Relaxed structures: F-43m AgI(100) on Pa-3 MgSe2(100)

2 cells of AgI(100) on 1 of MgSe2(100), with [001] along [010]; the film is strained by −1.1% and −1.1% in the plane and +2.0% along its normal. The learned potential PET-MAD placed the film on the substrate, for up to three pairs of terminations. DFT then relaxed up to 6 Å on each side of the interface, with the rest of the substrate held and the rest of the film rigid, and the same atoms of each slab alone.

The interface (12 Ag, 12 I, 12 Mg and 24 Se atoms), relaxed in r2SCAN+rVV10:
60
Lattice="6.4411 0 0 0 6.4411 0 0 0 50.4" pbc="T T F"
Se 5.731 0.814 7.099
Se 3.928 4.031 7.094
Mg 3.337 0.027 8.025
Mg 6.322 3.251 8.025
Se 2.534 2.607 8.416
Se 0.686 5.831 8.419
Se 5.732 2.509 10.45
Se 3.929 5.727 10.451
Mg 3.185 3.2 11.042
Mg 0.034 6.424 11.045
Se 2.534 0.686 11.77
Se 0.686 3.907 11.77
Se 5.755 0.686 13.618
Se 3.907 3.907 13.618
Mg 3.22 0 14.304
Mg 0 3.22 14.304
Se 2.534 2.534 14.99
Se 0.686 5.755 14.99
Se 5.755 2.534 16.839
Se 3.907 5.755 16.839
Mg 0 0 17.525
Mg 3.22 3.22 17.525
Se 2.534 0.686 18.211
Se 0.686 3.907 18.211
Se 5.755 0.688 20.047
Se 3.904 3.914 20.043
Mg 3.225 0.002 20.738
Mg 6.428 3.218 20.746
Se 2.53 2.541 21.411
Se 0.683 5.757 21.424
Se 5.717 2.543 23.292
Se 3.931 5.784 23.284
Mg 0.01 0.024 23.942
Mg 3.189 3.275 23.914
Se 2.535 0.757 24.578
Se 0.659 3.927 24.628
I 3.508 3.87 26.876
I 6.233 0.308 26.951
Ag 3 0.377 27.119
Ag 0.747 2.979 27.136
Ag 4.839 2.149 28.705
I 0.216 3.892 29.932
I 3.072 0.369 29.974
Ag 1.639 2.134 31.592
Ag 4.859 5.354 31.592
I 0.029 0.523 33.253
I 3.249 3.744 33.253
Ag 4.859 2.134 34.915
Ag 1.639 5.354 34.915
I 3.249 0.523 36.576
I 0.029 3.744 36.576
Ag 1.639 2.134 38.237
Ag 4.859 5.354 38.237
I 0.026 0.511 39.922
I 3.26 3.751 39.913
Ag 4.876 2.164 41.672
Ag 1.65 5.352 41.681
Ag 4.84 5.283 42.562
I 3.07 0.727 43.305
I 0.278 3.513 43.326

The strained slab of F-43m AgI(100) alone (12 Ag and 12 I atoms), relaxed in r2SCAN+rVV10:
24
Lattice="6.4411 0 0 0 6.4411 0 0 0 30.24" pbc="T T F"
I 3.675 4.162 6.706
I 6.435 0.477 6.844
Ag 1.839 2.338 7.377
Ag 4.647 2.097 8.374
Ag 1.613 5.146 8.371
I 3.182 0.465 10.132
I 6.417 3.665 10.128
Ag 1.638 2.121 11.801
Ag 4.859 5.341 11.801
I 0.028 0.51 13.462
I 3.249 3.731 13.462
Ag 4.859 2.121 15.123
Ag 1.638 5.341 15.123
I 3.249 0.51 16.784
I 0.028 3.731 16.784
Ag 1.638 2.121 18.445
Ag 4.859 5.341 18.445
I 0.025 0.498 20.131
I 3.26 3.738 20.122
Ag 4.876 2.151 21.881
Ag 1.65 5.339 21.889
Ag 4.839 5.27 22.771
I 3.07 0.714 23.514
I 0.277 3.5 23.534

The interface (12 Ag, 12 I, 12 Mg and 24 Se atoms), relaxed in r2SCAN+rVV10:
60
Lattice="6.4411 0 0 0 6.4411 0 0 0 53.76" pbc="T T F"
Se 5.731 0.814 7.181
Se 3.928 4.031 7.177
Mg 3.337 0.027 8.107
Mg 6.322 3.251 8.107
Se 2.534 2.607 8.498
Se 0.686 5.831 8.501
Se 5.732 2.509 10.532
Se 3.929 5.727 10.533
Mg 3.185 3.2 11.124
Mg 0.034 6.424 11.127
Se 2.534 0.686 11.852
Se 0.686 3.907 11.852
Se 5.755 0.686 13.7
Se 3.907 3.907 13.7
Mg 3.22 0 14.386
Mg 0 3.22 14.386
Se 2.534 2.534 15.073
Se 0.686 5.755 15.073
Se 5.755 2.534 16.921
Se 3.907 5.755 16.921
Mg 0 0 17.607
Mg 3.22 3.22 17.607
Se 2.534 0.686 18.293
Se 0.686 3.907 18.293
Se 5.743 0.691 20.109
Se 3.902 3.91 20.154
Mg 3.232 0.018 20.847
Mg 6.429 3.192 20.837
Se 0.691 5.735 21.433
Se 2.535 2.548 21.544
Se 5.747 2.547 23.41
Se 3.869 5.795 23.413
Mg 0.035 0.01 23.849
Mg 3.247 3.24 24.114
Se 0.723 4.004 24.662
Se 2.462 0.703 24.803
I 3.797 3.606 26.835
Ag 0.175 3.968 27.159
Ag 2.837 6.21 27.258
I 3.977 0.876 29.486
I 0.896 4.316 29.69
Ag 2.046 2.099 31.109
Ag 5.161 5.407 31.14
I 0.416 0.62 32.823
I 3.637 3.841 32.823
Ag 5.247 2.231 34.484
Ag 2.027 5.451 34.484
I 3.637 0.62 36.145
I 0.416 3.841 36.145
Ag 2.027 2.231 37.806
Ag 5.247 5.451 37.806
I 0.416 0.62 39.468
I 3.637 3.841 39.468
Ag 5.238 2.247 41.127
Ag 2.028 5.428 41.127
I 3.636 0.614 42.823
I 0.419 3.836 42.843
Ag 1.472 1.651 44.291
Ag 5.819 6.025 44.285
I 0.402 0.638 46.545

The strained slab of F-43m AgI(100) alone (12 Ag and 12 I atoms), relaxed in r2SCAN+rVV10:
24
Lattice="6.4411 0 0 0 6.4411 0 0 0 34.56" pbc="T T F"
I 3.299 3.567 6.926
Ag 4.833 3.013 9.061
Ag 2.68 5.02 9.114
I 3.707 0.729 10.507
I 0.464 3.935 10.601
Ag 2.001 2.19 12.248
Ag 5.175 5.504 12.252
I 0.416 0.605 13.912
I 3.636 3.825 13.912
Ag 5.247 2.215 15.573
Ag 2.026 5.436 15.573
I 3.636 0.605 17.235
I 0.416 3.825 17.235
Ag 2.026 2.215 18.896
Ag 5.247 5.436 18.896
I 0.416 0.605 20.557
I 3.636 3.825 20.557
Ag 5.238 2.231 22.217
Ag 2.027 5.413 22.216
I 3.635 0.599 23.912
I 0.418 3.82 23.933
Ag 1.471 1.635 25.38
Ag 5.818 6.01 25.375
I 0.401 0.622 27.634
